Relaxed surfaces of YCdAg (P-62m)

Miller indices refer to the conventional cell with roughly a = 7.8 Å, c = 3.9 Å. A slab's termination, or an adsorbate's site, needn't be the most stable one. Unless it was free, the lattice is the bulk crystal's, which may come from another functional.

A (11-21) slab (12 Ag, 12 Cd and 12 Y atoms), relaxed in PBEsol with the first 18 atoms held:
36
Lattice="8.6079 0 0 -1.6236 8.4534 0 0 0 24.8921" pbc="T T F"
Cd 0.009 0.011 10.442
Ag 1.787 2.163 10.391
Y 4.96 6.003 10.904
Cd 4.449 2.683 11.05
Cd 1.796 4.876 11.05
Y 7.623 3.042 11.504
Y 1.549 8.06 11.504
Ag 6.091 0.426 11.761
Ag -0.73 6.062 11.761
Ag 3.574 4.326 13.131
Cd 1.796 2.174 13.182
Y 6.747 8.166 13.644
Cd 6.236 4.846 13.791
Cd 3.583 7.038 13.791
Y 4.96 1.769 14.245
Y 0.802 5.204 14.245
Ag 7.878 2.589 14.501
Ag 1.057 8.225 14.501
Ag 0.042 0.051 7.606
Cd 5.28 6.391 7.832
Cd 2.705 0.55 8.298
Cd 0.03 2.76 8.298
Y 3.196 3.868 8.339
Y 5.867 0.904 8.841
Y -0.219 5.932 8.841
Ag 6.132 3.92 8.96
Ag 2.693 6.761 8.96
Ag 5.364 6.492 15.935
Cd 3.59 4.345 15.998
Y 1.587 1.921 16.245
Cd 7.105 0.709 16.547
Cd -0.644 7.111 16.547
Y 6.708 3.975 16.796
Y 2.639 7.338 16.796
Ag 4.529 1.866 17.104
Ag 0.979 4.8 17.104

A (11-21) slab (24 Ag, 24 Cd and 24 Y atoms), relaxed in PBEsol with the first 26 atoms held:
72
Lattice="8.6079 0 0 3.2472 16.9068 0 0 0 26.2624" pbc="T T F"
Y 3.173 0.393 11.504
Y 9.247 5.412 11.504
Y 4.796 8.847 11.504
Y 10.87 13.865 11.504
Ag 0.893 2.391 11.761
Ag 7.714 8.027 11.761
Ag 2.517 10.845 11.761
Ag 9.338 16.48 11.761
Ag 5.197 4.128 13.131
Ag 6.821 12.581 13.131
Cd 3.419 6.28 13.182
Cd 5.043 14.733 13.182
Y 8.37 0.288 13.644
Y 9.994 8.741 13.644
Cd 5.206 1.415 13.791
Cd 7.86 3.607 13.791
Cd 6.83 9.868 13.791
Cd 9.483 12.061 13.791
Y 2.426 3.249 14.245
Y 6.583 6.684 14.245
Y 4.049 11.702 14.245
Y 8.207 15.137 14.245
Ag 2.68 0.229 14.501
Ag 9.501 5.864 14.501
Ag 4.304 8.682 14.501
Ag 11.125 14.318 14.501
Ag 3.301 16.874 7.644
Cd 6.9 2.069 7.863
Cd 8.655 10.367 8.056
Cd 3.316 14.165 8.3
Cd 5.961 16.334 8.317
Y 4.801 4.588 8.359
Cd 1.644 5.767 8.396
Cd 4.222 7.92 8.389
Y 6.471 13.023 8.355
Y 1.406 2.53 8.848
Y 9.13 16 8.848
Y 7.385 7.497 8.891
Y 3.105 11.049 8.892
Ag 4.317 1.689 8.963
Ag 7.753 4.532 8.956
Ag 5.954 10.125 8.962
Ag 9.407 12.976 8.967
Cd 10.217 8.466 10.221
Ag 5.057 14.714 10.424
Ag 3.413 6.286 10.454
Cd 3.287 16.865 10.488
Y 6.566 2.47 10.965
Y 8.201 10.914 10.973
Cd 3.42 3.542 11.059
Cd 6.096 5.743 11.077
Cd 5.066 11.999 11.078
Cd 7.735 14.216 11.054
Ag 6.991 1.936 15.915
Ag 8.634 10.409 15.936
Cd 5.216 4.09 16.003
Cd 6.867 12.538 15.995
Y 3.22 6.526 16.233
Y 4.856 14.95 16.23
Cd 8.727 7.734 16.543
Cd 1.016 1.353 16.601
Cd 2.619 9.795 16.553
Cd 10.329 16.16 16.604
Y 4.243 1.079 16.808
Y 8.338 4.464 16.783
Y 5.903 9.549 16.791
Y 10.005 12.938 16.818
Ag 2.621 3.658 17.112
Ag 6.159 6.567 17.108
Ag 4.262 12.083 17.12
Ag 7.774 15.001 17.122
Ag 3.73 16.313 18.511

A (0001) slab (9 Ag, 9 Cd and 9 Y atoms), relaxed in PBEsol with the first 9 atoms held:
27
Lattice="7.6625 0 0 -3.8313 6.6359 0 0 0 25.1048" pbc="T T F"
Cd 1.987 0 11.572
Cd -0.994 1.721 11.572
Ag 3.831 2.212 11.572
Ag 0 4.424 11.572
Cd 2.838 4.915 11.572
Ag 0 0 13.533
Y 4.549 0 13.533
Y 1.557 2.697 13.533
Y -2.274 3.939 13.533
Cd 2.046 0 7.695
Cd -1.023 1.772 7.695
Ag 3.831 2.212 7.671
Ag 0 4.424 7.671
Cd 2.808 4.864 7.695
Ag 0 0 9.574
Y 4.568 0 9.647
Y 1.547 2.68 9.647
Y -2.284 3.956 9.647
Cd 1.971 0 15.506
Cd -0.986 1.707 15.506
Ag 3.831 2.212 15.513
Ag 0 4.424 15.513
Cd 2.846 4.929 15.506
Y 4.581 0 17.292
Y 1.541 2.669 17.292
Y -2.29 3.967 17.292
Ag 0 0 17.548

A (30-32) slab (24 Ag, 24 Cd and 24 Y atoms), relaxed in PBEsol:
72
Lattice="7.6625 0 0 0 17.7363 0 0 0 26.2231" pbc="T T F"
Cd 6.66 0.082 7.747
Ag 0.064 2.596 7.877
Y 5.356 14.772 7.946
Ag 3.863 17.441 8.035
Y 4.635 2.638 8.144
Ag 3.913 5.63 8.135
Cd 5.806 11.462 8.194
Cd 6.752 5.203 8.305
Y 5.521 8.149 8.547
Cd 2.907 10.195 9.156
Y 1.548 7.21 9.268
Cd 1.97 3.931 9.363
Ag 0.096 9.851 9.449
Ag 3.734 12.799 9.366
Ag 7.634 15.761 9.444
Y 0.726 12.79 9.477
Cd 2.727 15.386 9.635
Y 1.526 0.629 9.784
Cd 6.662 2.624 10.599
Y 5.312 17.363 10.598
Ag 3.818 2.26 10.91
Ag 0.008 5.187 10.946
Y 4.546 5.206 10.946
Ag 3.837 8.128 10.94
Cd 5.801 14.012 10.925
Cd 6.697 7.78 11.332
Y 5.391 10.712 11.273
Cd 2.848 12.745 12.027
Y 1.541 9.801 12.091
Ag 3.782 15.348 12.281
Y 0.671 15.369 12.34
Ag 7.622 0.591 12.353
Cd 1.962 6.516 12.437
Ag 0.001 12.399 12.351
Cd 2.803 0.219 12.68
Y 1.53 3.184 12.67
Cd 6.634 5.222 13.543
Y 5.361 2.258 13.553
Cd 5.793 16.661 13.786
Ag 3.79 4.85 13.87
Y 4.502 7.808 13.883
Ag 7.613 7.829 13.942
Ag 3.833 10.778 13.872
Y 5.372 13.376 14.132
Cd 6.679 10.432 14.196
Y 1.56 12.465 14.95
Cd 2.866 15.398 14.891
Y 0.715 0.235 15.277
Ag 3.84 0.254 15.277
Ag 7.65 3.181 15.313
Cd 1.97 9.166 15.298
Ag 0.006 15.05 15.283
Cd 2.831 2.817 15.624
Y 1.481 5.814 15.625
Y 5.358 4.812 16.439
Cd 6.558 7.791 16.588
Y 4.558 10.387 16.746
Ag 3.803 7.416 16.779
Ag 3.927 13.327 16.774
Cd 5.801 1.51 16.86
Ag 7.566 10.379 16.857
Y 5.38 15.968 16.955
Cd 6.738 12.982 17.067
Y 1.69 15.028 17.676
Cd 2.921 0.238 17.918
Cd 1.974 11.715 18.029
Y 0.804 2.803 18.079
Ag 0.082 17.548 18.088
Ag 0.032 5.736 18.188
Ag 3.895 2.846 18.346
Y 1.525 8.405 18.278
Cd 2.828 5.359 18.476

A (20-21) slab (30 Ag, 30 Cd and 30 Y atoms), relaxed in PBEsol with the first 28 atoms held:
90
Lattice="10.9654 0 0 5.6109 14.3592 0 0 0 27.9654" pbc="T T F"
Y 10.592 2.288 11.924
Ag 12.496 4.66 11.872
Y 7.915 9.468 11.924
Ag 9.819 11.839 11.872
Cd 7.708 0.753 12.716
Cd 5.031 7.933 12.716
Y 4.523 0.025 13.508
Y 12.811 7.205 13.508
Ag 1.531 0.571 13.561
Ag 9.819 7.75 13.561
Cd 10.513 4.981 13.935
Cd 7.836 12.16 13.935
Ag 8.416 3.138 13.983
Cd 5.625 3.158 14.03
Y 7.328 6.056 13.983
Ag 5.739 10.318 13.983
Cd 13.913 10.338 14.03
Y 15.617 13.235 13.983
Ag 4.336 5.706 14.405
Ag 12.625 12.886 14.405
Y 2.432 3.334 14.457
Y 10.72 10.514 14.457
Cd 10.513 1.8 15.249
Cd 7.836 8.979 15.249
Y 7.328 1.071 16.041
Y 4.651 8.251 16.041
Ag 4.336 1.617 16.094
Ag 12.625 8.797 16.094
Cd 7.553 13.075 7.916
Y 7.263 5.035 8.643
Ag 4.278 5.627 8.621
Ag 12.517 12.747 8.592
Y 15.456 12.186 8.653
Ag 2.818 1.115 8.843
Cd 4.941 2.872 8.849
Ag 11.026 8.049 8.802
Cd 11.002 0.995 8.905
Cd 13.138 9.935 8.866
Cd 8.297 8.186 8.972
Y 9.972 11.022 9.045
Y 1.696 3.931 9.054
Ag 9.732 3.523 9.346
Ag 7.02 10.7 9.269
Y 7.772 1.233 9.487
Y 5.1 8.422 9.521
Cd 13.177 6.917 10.133
Cd 10.468 14.045 10.066
Y 9.992 6.117 10.961
Ag 7.003 6.68 11.043
Y 7.338 13.322 10.987
Ag 15.291 13.88 11.029
Ag 5.594 2.043 11.447
Cd 7.694 3.899 11.434
Cd 5.055 11.109 11.439
Y 12.808 12.181 11.437
Cd 2.823 2.1 11.503
Y 4.519 5.002 11.465
Cd 11.124 9.245 11.479
Ag 13.907 9.271 11.475
Cd 8.434 4.189 16.517
Ag 11.222 4.177 16.49
Cd 2.372 5.982 16.484
Y 10.151 7.102 16.512
Ag 8.581 11.34 16.517
Cd 5.766 11.358 16.539
Cd 10.643 13.194 16.462
Y 7.455 14.274 16.515
Ag 7.168 6.745 16.925
Ag 15.433 13.932 16.928
Y 5.268 4.36 17.005
Y 13.534 11.54 16.983
Cd 2.342 2.883 17.828
Cd 10.69 10.032 17.901
Y 10.122 2.132 18.46
Y 7.49 9.291 18.46
Ag 7.159 2.58 18.622
Ag 4.528 9.757 18.698
Y 4.69 0.958 18.911
Y 13.04 8.072 18.92
Cd 5.211 7.021 18.994
Cd 11.348 5.172 19.102
Cd 8.556 12.406 19.111
Ag 11.305 12.449 19.117
Cd 13.469 14.19 19.06
Ag 3.215 5.15 19.164
Y 8.11 5.326 19.305
Y 5.402 12.556 19.32
Ag 1.639 0.583 19.357
Ag 9.979 7.684 19.359
Cd 13.515 11.187 20.056

A (10-11) slab (24 Ag, 24 Cd and 24 Y atoms), relaxed in PBEsol with the first 26 atoms held:
72
Lattice="8.6079 0 0 1.7869 13.7234 0 0 0 28.8053" pbc="T T F"
Ag 7.878 3.916 12.152
Ag 4.467 10.777 12.152
Ag 3.574 1.776 12.714
Y 2.188 4.565 12.714
Ag 8.771 8.638 12.714
Y 7.385 11.426 12.714
Ag 4.467 6.499 13.277
Ag 9.665 13.36 13.277
Cd 5.352 3.77 13.527
Cd 1.941 10.631 13.527
Y 7.385 6.211 14.086
Y 3.975 13.072 14.086
Cd 5.352 0.441 14.403
Cd 1.941 7.303 14.403
Y 8.132 2.304 14.719
Y 4.722 9.165 14.719
Cd 2.698 2.451 15.278
Cd 7.896 9.312 15.278
Ag 1.057 4.804 15.528
Ag 6.254 11.665 15.528
Ag 5.361 2.664 16.091
Y 3.975 5.453 16.091
Ag 1.95 9.526 16.091
Y 9.172 12.314 16.091
Ag 1.057 0.525 16.654
Ag 6.254 7.387 16.654
Cd 3.626 12.347 7.881
Y 4.501 0.506 8.268
Y 1.143 7.444 8.315
Cd 7.784 0.627 8.601
Cd 4.348 7.553 8.674
Ag 2.731 9.893 8.806
Ag 6.153 2.965 8.854
Ag 1.787 0.973 9.284
Ag 6.993 7.679 9.258
Y 5.661 10.484 9.414
Y 9.047 3.653 9.471
Ag 2.695 5.598 9.913
Ag 7.894 12.447 9.905
Cd 3.572 2.944 10.096
Cd 8.753 9.77 10.104
Y 5.604 5.314 10.738
Y 2.178 12.17 10.766
Cd 8.73 6.401 11.06
Cd 5.318 13.256 11.063
Y 6.32 1.424 11.337
Y 2.894 8.281 11.368
Cd 0.91 1.544 11.913
Cd 6.113 8.408 11.902
Cd 7.153 4.644 16.905
Cd 3.739 11.506 16.889
Y 3.976 0.26 17.451
Y 9.2 7.13 17.456
Cd 7.164 1.348 17.747
Cd 3.768 8.203 17.742
Y 6.52 10.053 18.042
Y 1.32 3.187 18.059
Cd 4.476 3.369 18.697
Cd 9.625 10.225 18.711
Ag 2.866 5.663 18.898
Ag 8.034 12.536 18.899
Y 2.34 13.147 19.333
Y 5.783 6.255 19.39
Ag 3.671 10.459 19.519
Ag 7.211 3.504 19.553
Ag 2.818 1.339 19.923
Ag 8.029 8.227 20.019
Cd 8.919 5.529 20.147
Cd 5.504 12.35 20.195
Y 5.725 1.171 20.495
Y 2.387 8.022 20.53
Cd 5.517 8.997 20.926
